Relaxed structures from a DFT study of Te on Si's site at the 90° Shockley partial in Si (Fd-3m)

They can include metastable forms and reference structures, such as a clean host or a free molecule. Learned potentials proposed many of the starting structures, and made any amorphous part.

The defect in the dipole's cell (Si575Te, charge +1, net moment 1 μB), relaxed in r2SCAN:
576
Lattice="18.8602 -18.9094 0.0129 21.0645 18.9094 -0.0214 0 0 15.3992" pbc="T T T"
Si 21.826 -15.345 0.012
Si 21.735 -12.988 0.01
Si 17.277 -12.213 0.007
Si 23.919 -12.158 0.011
Si 10.541 -9.876 0.006
Si 17.254 -9.847 0.008
Si 23.897 -9.816 0.011
Si 19.482 -9.057 0.01
Si 19.516 -6.697 0.014
Si 26.129 -6.697 0.011
Si 8.261 -5.883 0.004
Si 15.068 -5.904 0.005
Si 21.745 -5.902 0.015
Si 28.342 -5.946 0.035
Si 34.851 -3.683 -0.005
Si 15.168 -3.536 0.006
Si 21.849 -3.546 0.02
Si 3.687 -2.753 0.01
Si 17.442 -2.762 0.011
Si 24.079 -2.745 0.025
Si 17.735 -0.412 0.019
Si 24.311 -0.393 0.028
Si 1.096 0.4 0.016
Si 19.972 0.396 0.009
Si 26.548 0.406 0.028
Si 20.245 2.746 0.015
Si 26.93 2.747 0.031
Si 7.335 2.792 -0.002
Si 13.737 2.892 0.019
Si 15.947 3.598 0.011
Si 22.489 3.55 0.021
Si 16.012 5.932 0.009
Si 22.605 5.908 0.01
Si 29.321 5.869 0.036
Si 31.585 6.626 -0.011
Si 18.222 6.703 0.005
Si 24.846 6.692 0.017
Si 18.251 9.047 0.001
Si 11.642 9.062 -0.009
Si 24.886 9.056 0.003
Si 13.853 9.805 0.022
Si 20.456 9.846 -0.005
Si 27.122 9.837 0.01
Si 20.43 12.201 -0.013
Si 27.103 12.211 -0.006
Si 16.041 12.901 -0.011
Si 22.636 12.997 -0.013
Si 28.399 -3.607 0.065
Si 30.607 -2.889 0.136
Si 3.358 -0.395 0.072
Si 7.63 0.43 0.066
Si 29.235 3.488 0.085
Si 13.843 12.134 0.055
Si 13.345 0.609 0.266
Si 31.029 -0.625 0.582
Si 11.132 0.615 1.257
Si 33.284 -0.597 1.589
Si 11.722 -3.427 1.803
Si 10.572 2.867 1.76
Si 16.307 -16.153 1.916
Si 18.511 -15.348 1.927
Si 18.413 -12.992 1.929
Si 25.02 -12.956 1.922
Si 13.884 -12.265 1.926
Si 20.622 -12.199 1.932
Si 13.886 -9.871 1.923
Si 20.592 -9.844 1.932
Si 27.184 -9.817 1.91
Si 16.127 -9.07 1.935
Si 29.404 -9.1 1.93
Si 9.427 -9.044 1.935
Si 22.801 -9.042 1.937
Si 29.405 -6.782 1.942
Si 16.164 -6.693 1.941
Si 22.831 -6.693 1.939
Si 9.437 -6.639 1.923
Si 18.412 -5.913 1.941
Si 25.046 -5.909 1.935
Si 11.688 -5.828 1.865
Si 25.134 -3.557 1.946
Si 4.84 -3.53 1.939
Si 18.515 -3.549 1.948
Si 33.741 -2.883 1.889
Si 20.765 -2.754 1.946
Si 14.059 -2.706 1.91
Si 23.236 0.411 1.945
Si 37.708 0.399 1.873
Si 16.959 2.747 1.941
Si 4.073 2.763 1.927
Si 32.708 3.371 1.91
Si 19.182 3.542 1.942
Si 6.224 3.611 1.902
Si 12.705 3.727 1.923
Si 32.706 5.79 1.907
Si 19.291 5.896 1.932
Si 25.959 5.902 1.946
Si 12.729 6.034 1.931
Si 14.947 6.726 1.935
Si 21.512 6.7 1.934
Si 8.338 6.77 1.863
Si 28.256 9.049 1.94
Si 14.958 9.051 1.942
Si 21.554 9.058 1.925
Si 17.159 9.828 1.929
Si 23.776 9.854 1.925
Si 17.135 12.166 1.925
Si 23.759 12.216 1.916
Si 19.318 12.984 1.91
Si 25.981 13.014 1.919
Si 19.227 15.335 1.897
Si 21.409 16.144 1.901
Si 21.083 18.501 1.9
Si 31.6 -6.024 2.008
Si 27.347 -2.78 1.975
Si 7.063 -2.704 1.95
Si 14.527 -0.376 2.012
Si 20.994 -0.399 1.956
Si 27.542 -0.418 1.955
Si 4.485 0.418 1.991
Si 16.745 0.394 1.969
Si 30.35 2.638 2.015
Si 23.576 2.757 1.951
Si 25.854 3.535 1.971
Si 28.222 6.658 1.973
Si 31.584 -3.701 2.071
Si 6.797 -0.337 2.102
Si 29.755 0.326 2.299
Si 11.235 -0.343 3.464
Si 34.258 0.337 3.601
Si 36.572 -0.421 3.738
Si 9.463 3.686 3.695
Si 15.057 -13.015 3.846
Si 26.085 -9.069 3.843
Si 12.774 -9.036 3.84
Si 12.792 -6.636 3.821
Si 34.822 -3.606 3.84
Si 8.316 -3.388 3.848
Si 10.664 -2.651 3.752
Si 1.102 0.406 3.822
Si 33.978 2.698 3.8
Si 13.678 2.78 3.831
Si 36.202 3.528 3.816
Si 9.445 6.01 3.765
Si 31.599 6.631 3.843
Si 18.242 9.024 3.848
Si 20.445 9.836 3.848
Si 20.422 12.192 3.836
Si 27.147 12.264 3.842
Si 16.024 12.956 3.839
Si 22.625 12.989 3.837
Si 22.53 15.345 3.826
Si 18.115 16.145 3.811
Si 19.639 -16.146 3.853
Si 21.826 -15.341 3.861
Si 21.728 -12.991 3.858
Si 17.282 -12.217 3.853
Si 23.92 -12.193 3.856
Si 10.544 -9.873 3.855
Si 17.259 -9.852 3.855
Si 23.886 -9.85 3.858
Si 19.484 -9.063 3.858
Si 19.519 -6.703 3.861
Si 26.09 -6.742 3.858
Si 28.305 -6.04 3.859
Si 15.055 -5.875 3.864
Si 21.744 -5.906 3.864
Si 8.326 -5.803 3.858
Si 28.326 -3.733 3.873
Si 21.846 -3.551 3.866
Si 15.127 -3.498 3.873
Si 3.663 -2.761 3.853
Si 24.07 -2.757 3.868
Si 17.42 -2.749 3.876
Si 3.336 -0.402 3.855
Si 17.701 -0.398 3.941
Si 24.272 -0.401 3.869
Si 13.431 0.422 3.907
Si 19.961 0.397 3.909
Si 26.487 0.379 3.856
Si 20.249 2.747 3.871
Si 26.962 2.709 3.898
Si 7.29 2.895 3.854
Si 15.896 3.542 3.861
Si 22.492 3.554 3.873
Si 29.344 5.828 3.907
Si 15.991 5.891 3.858
Si 22.612 5.915 3.86
Si 18.204 6.676 3.856
Si 24.853 6.708 3.863
Si 11.638 6.77 3.854
Si 11.638 9.089 3.86
Si 24.902 9.078 3.851
Si 13.859 9.804 3.869
Si 27.142 9.877 3.854
Si 13.851 12.126 3.892
Si 30.463 -2.879 3.999
Si 29.302 3.426 3.967
Si 7.708 0.606 4.117
Si 29.894 -0.63 4.497
Si 9.908 0.609 5.122
Si 27.703 -0.607 5.576
Si 33.449 -0.432 5.636
Si 10.439 2.854 5.628
Si 11.713 -3.437 5.739
Si 33.715 -2.798 5.747
Si 37.7 0.394 5.666
Si 8.351 6.75 5.716
Si 17.131 12.153 5.747
Si 19.228 15.342 5.737
Si 21.413 16.149 5.747
Si 21.108 18.511 5.718
Si 16.296 -16.158 5.765
Si 18.503 -15.357 5.779
Si 18.408 -12.999 5.782
Si 25.017 -12.941 5.796
Si 13.938 -12.208 5.773
Si 20.617 -12.208 5.785
Si 20.585 -9.852 5.787
Si 13.914 -9.833 5.764
Si 27.191 -9.826 5.763
Si 16.15 -9.05 5.779
Si 22.793 -9.059 5.783
Si 29.398 -9.066 5.795
Si 9.428 -9.048 5.783
Si 16.182 -6.683 5.779
Si 22.817 -6.712 5.79
Si 29.4 -6.745 5.802
Si 9.436 -6.647 5.78
Si 31.61 -6.018 5.821
Si 18.427 -5.908 5.787
Si 25.028 -5.94 5.785
Si 11.683 -5.835 5.761
Si 25.089 -3.605 5.795
Si 4.824 -3.543 5.77
Si 18.534 -3.55 5.79
Si 27.298 -2.892 5.78
Si 20.783 -2.752 5.796
Si 7.034 -2.706 5.763
Si 14.02 -2.7 5.823
Si 21.054 -0.402 5.816
Si 4.324 0.412 5.805
Si 23.288 0.409 5.812
Si 16.942 2.742 5.793
Si 4.073 2.775 5.775
Si 23.583 2.759 5.796
Si 19.173 3.533 5.791
Si 25.854 3.54 5.797
Si 32.855 3.509 5.763
Si 6.23 3.633 5.797
Si 12.651 3.584 5.758
Si 12.697 5.929 5.766
Si 19.288 5.889 5.782
Si 25.96 5.906 5.787
Si 32.781 5.882 5.761
Si 14.914 6.68 5.78
Si 21.51 6.693 5.783
Si 28.216 6.677 5.798
Si 14.943 9.015 5.784
Si 21.553 9.052 5.772
Si 28.253 9.061 5.779
Si 17.146 9.809 5.765
Si 23.774 9.846 5.773
Si 23.753 12.208 5.761
Si 19.314 12.985 5.754
Si 25.973 13.004 5.762
Si 31.595 -3.696 5.854
Si 6.531 -0.372 5.873
Si 16.582 0.401 5.867
Si 30.629 2.689 5.863
Si 14.261 -0.338 5.957
Si 31.271 0.383 6.059
Si 9.812 -0.373 7.307
Si 34.539 0.368 7.537
Si 34.838 -3.646 7.636
Si 10.411 -2.681 7.594
Si 36.745 -0.416 7.627
Si 26.771 0.348 7.593
Si 9.458 3.678 7.588
Si 9.435 6.002 7.644
Si 19.636 -16.147 7.707
Si 21.824 -15.345 7.713
Si 15.068 -12.999 7.704
Si 21.734 -12.988 7.711
Si 17.29 -12.204 7.71
Si 23.919 -12.157 7.713
Si 10.549 -9.865 7.71
Si 17.261 -9.838 7.71
Si 23.897 -9.815 7.712
Si 12.786 -9.055 7.693
Si 19.488 -9.052 7.713
Si 26.105 -9.034 7.69
Si 12.817 -6.669 7.673
Si 19.523 -6.691 7.717
Si 26.13 -6.694 7.708
Si 8.262 -5.883 7.704
Si 15.074 -5.899 7.707
Si 21.752 -5.899 7.718
Si 28.345 -5.933 7.726
Si 28.395 -3.59 7.728
Si 8.189 -3.509 7.693
Si 15.173 -3.533 7.71
Si 21.859 -3.54 7.725
Si 3.688 -2.751 7.707
Si 17.449 -2.759 7.717
Si 24.095 -2.746 7.72
Si 17.747 -0.411 7.732
Si 24.451 -0.403 7.674
Si 1.098 0.402 7.7
Si 19.992 0.393 7.73
Si 20.25 2.744 7.717
Si 27.01 2.711 7.681
Si 34.016 2.698 7.685
Si 7.333 2.793 7.698
Si 13.734 2.891 7.72
Si 22.494 3.546 7.719
Si 29.316 3.46 7.713
Si 36.224 3.545 7.687
Si 15.943 3.599 7.712
Si 16.01 5.933 7.708
Si 22.607 5.905 7.71
Si 29.352 5.853 7.704
Si 31.608 6.642 7.687
Si 11.638 6.745 7.687
Si 18.22 6.702 7.701
Si 24.848 6.69 7.71
Si 18.251 9.045 7.691
Si 11.639 9.07 7.696
Si 24.887 9.056 7.701
Si 13.857 9.795 7.707
Si 20.455 9.849 7.693
Si 27.121 9.841 7.703
Si 13.852 12.119 7.714
Si 20.43 12.204 7.68
Si 27.103 12.214 7.691
Si 16.036 12.927 7.664
Si 22.635 13.001 7.684
Si 22.546 15.357 7.674
Si 18.127 16.13 7.66
Si 30.613 -2.874 7.807
Si 3.359 -0.393 7.763
Si 7.628 0.43 7.765
Si 13.341 0.609 7.968
Si 31.2 -0.622 8.195
Si 11.128 0.616 8.957
Si 33.387 -0.622 9.304
Si 11.721 -3.427 9.505
Si 10.569 2.867 9.46
Si 16.316 -16.151 9.628
Si 18.518 -15.344 9.635
Si 18.418 -12.988 9.634
Si 25.02 -12.953 9.624
Si 13.894 -12.26 9.629
Si 20.627 -12.195 9.635
Si 13.892 -9.867 9.625
Si 20.599 -9.838 9.635
Si 27.185 -9.811 9.613
Si 16.132 -9.065 9.638
Si 29.399 -9.082 9.636
Si 9.429 -9.043 9.636
Si 22.808 -9.035 9.639
Si 29.401 -6.756 9.646
Si 16.171 -6.688 9.643
Si 22.843 -6.684 9.643
Si 9.436 -6.638 9.625
Si 18.42 -5.908 9.644
Si 25.061 -5.896 9.637
Si 11.688 -5.827 9.567
Si 4.837 -3.529 9.638
Si 25.154 -3.544 9.648
Si 33.794 -2.915 9.581
Si 7.061 -2.703 9.65
Si 14.058 -2.705 9.611
Si 23.371 0.394 9.627
Si 37.752 0.406 9.564
Si 23.606 2.748 9.631
Si 4.072 2.765 9.627
Si 16.958 2.751 9.641
Si 32.741 3.376 9.61
Si 19.182 3.544 9.64
Si 25.885 3.51 9.618
Si 6.223 3.613 9.603
Si 12.703 3.728 9.624
Si 32.718 5.796 9.611
Si 19.291 5.899 9.629
Si 25.973 5.885 9.623
Si 12.728 6.035 9.632
Si 14.946 6.728 9.633
Si 21.512 6.7 9.63
Si 28.23 6.655 9.638
Si 8.338 6.774 9.565
Si 28.258 9.048 9.625
Si 14.958 9.053 9.636
Si 21.553 9.059 9.621
Si 17.16 9.824 9.613
Si 23.776 9.853 9.622
Si 17.139 12.16 9.593
Si 23.757 12.217 9.614
Si 19.322 12.982 9.605
Si 25.98 13.014 9.617
Si 19.234 15.331 9.586
Si 21.414 16.144 9.596
Si 21.112 18.504 9.596
Si 31.622 -6.084 9.676
Si 31.652 -3.776 9.677
Si 18.529 -3.544 9.653
Si 27.377 -2.772 9.655
Si 20.786 -2.749 9.651
Si 14.524 -0.376 9.713
Si 21.08 -0.4 9.651
Si 27.615 -0.423 9.65
Si 4.481 0.419 9.69
Si 16.741 0.397 9.67
Si 29.802 0.406 9.698
Si 30.376 2.705 9.695
Si 6.793 -0.337 9.801
Si 11.231 -0.343 11.163
Si 34.367 0.305 11.307
Si 36.65 -0.422 11.443
Si 9.462 3.685 11.395
Si 12.771 -9.04 11.542
Si 26.104 -9.038 11.547
Si 12.792 -6.638 11.522
Si 34.874 -3.676 11.511
Si 8.313 -3.388 11.548
Si 10.66 -2.651 11.452
Si 1.108 0.408 11.531
Si 33.961 2.654 11.52
Si 13.678 2.78 11.529
Si 36.187 3.512 11.528
Si 9.445 6.01 11.465
Si 31.594 6.624 11.542
Si 24.861 6.696 11.546
Si 18.24 9.03 11.543
Si 24.904 9.07 11.542
Si 20.445 9.836 11.546
Si 27.144 9.869 11.547
Si 20.421 12.191 11.535
Si 27.146 12.259 11.538
Si 16.049 12.905 11.526
Si 22.625 12.988 11.537
Si 22.527 15.344 11.527
Si 18.142 16.135 11.51
Si 19.646 -16.142 11.558
Si 21.832 -15.334 11.564
Si 15.049 -13.03 11.551
Si 21.736 -12.981 11.56
Si 17.277 -12.222 11.558
Si 23.93 -12.178 11.558
Si 10.544 -9.877 11.557
Si 17.258 -9.855 11.558
Si 23.902 -9.829 11.56
Si 19.487 -9.06 11.56
Si 19.529 -6.699 11.563
Si 26.122 -6.699 11.565
Si 28.339 -5.96 11.576
Si 15.053 -5.876 11.564
Si 21.757 -5.895 11.567
Si 8.323 -5.803 11.558
Si 28.359 -3.617 11.597
Si 15.128 -3.498 11.572
Si 21.873 -3.54 11.572
Si 30.6 -3.066 11.641
Si 3.661 -2.762 11.554
Si 17.421 -2.747 11.573
Si 24.109 -2.737 11.578
Si 3.339 -0.402 11.56
Si 17.716 -0.398 11.628
Si 24.395 -0.39 11.595
Si 13.426 0.423 11.604
Si 19.985 0.396 11.584
Si 26.659 0.404 11.62
Si 20.26 2.747 11.562
Si 26.952 2.748 11.583
Si 7.289 2.895 11.554
Si 15.894 3.548 11.56
Si 22.506 3.547 11.554
Si 29.251 3.481 11.629
Si 15.989 5.898 11.558
Si 22.617 5.91 11.55
Si 29.332 5.863 11.586
Si 18.204 6.681 11.553
Si 11.638 6.772 11.553
Si 11.638 9.092 11.559
Si 13.862 9.797 11.57
Si 13.861 12.117 11.59
Te 31.052 -0.525 11.827
Si 7.704 0.606 11.817
Si 9.905 0.608 12.822
Si 33.633 -0.615 13.311
Si 10.44 2.853 13.327
Si 11.711 -3.438 13.437
Si 33.815 -2.925 13.445
Si 37.717 0.392 13.39
Si 8.353 6.752 13.415
Si 19.231 15.335 13.447
Si 21.118 18.51 13.434
Si 16.295 -16.162 13.471
Si 18.504 -15.355 13.481
Si 18.411 -12.996 13.483
Si 25.02 -12.94 13.495
Si 13.89 -12.264 13.473
Si 20.622 -12.199 13.485
Si 13.889 -9.871 13.464
Si 20.596 -9.84 13.486
Si 27.194 -9.824 13.463
Si 9.424 -9.05 13.482
Si 16.13 -9.073 13.478
Si 29.399 -9.062 13.492
Si 22.807 -9.036 13.484
Si 16.172 -6.699 13.478
Si 22.844 -6.682 13.491
Si 29.405 -6.737 13.508
Si 9.433 -6.648 13.479
Si 31.623 -6.042 13.534
Si 18.419 -5.916 13.484
Si 25.063 -5.887 13.492
Si 11.681 -5.836 13.46
Si 18.53 -3.556 13.485
Si 4.823 -3.547 13.47
Si 25.162 -3.533 13.507
Si 20.782 -2.753 13.49
Si 27.393 -2.761 13.542
Si 7.032 -2.707 13.464
Si 14.018 -2.7 13.52
Si 21.054 -0.402 13.496
Si 4.322 0.411 13.511
Si 23.288 0.412 13.491
Si 16.946 2.744 13.488
Si 4.076 2.776 13.476
Si 23.575 2.763 13.493
Si 32.737 3.37 13.467
Si 19.179 3.536 13.483
Si 6.232 3.634 13.497
Si 12.652 3.582 13.456
Si 25.839 3.552 13.5
Si 32.717 5.79 13.462
Si 12.698 5.927 13.463
Si 19.289 5.894 13.478
Si 25.952 5.914 13.486
Si 14.913 6.685 13.484
Si 21.514 6.69 13.477
Si 28.208 6.678 13.501
Si 14.941 9.023 13.494
Si 21.553 9.05 13.47
Si 28.249 9.06 13.48
Si 17.149 9.802 13.47
Si 23.777 9.84 13.469
Si 17.136 12.141 13.459
Si 23.753 12.203 13.46
Si 19.317 12.98 13.459
Si 25.973 12.998 13.462
Si 21.414 16.147 13.453
Si 31.652 -3.723 13.602
Si 6.529 -0.373 13.576
Si 27.711 -0.415 13.588
Si 14.261 -0.338 13.65
Si 16.583 0.402 13.552
Si 30.389 2.684 13.576
Si 29.976 0.372 13.999
Si 9.814 -0.373 15.007
Si 34.471 0.353 15.248
Si 10.411 -2.682 15.293
Si 36.704 -0.422 15.325
Si 9.46 3.677 15.286
Si 9.437 6 15.342
Si 19.638 -16.149 15.406
Si 15.051 -13.015 15.4
Si 12.777 -9.064 15.39
Si 26.104 -9.036 15.388
Si 12.812 -6.676 15.37
Si 8.189 -3.509 15.392
Si 33.973 2.678 15.38
Si 36.194 3.53 15.378
Si 11.641 6.74 15.382
Si 22.545 15.354 15.379
Si 18.125 16.127 15.37
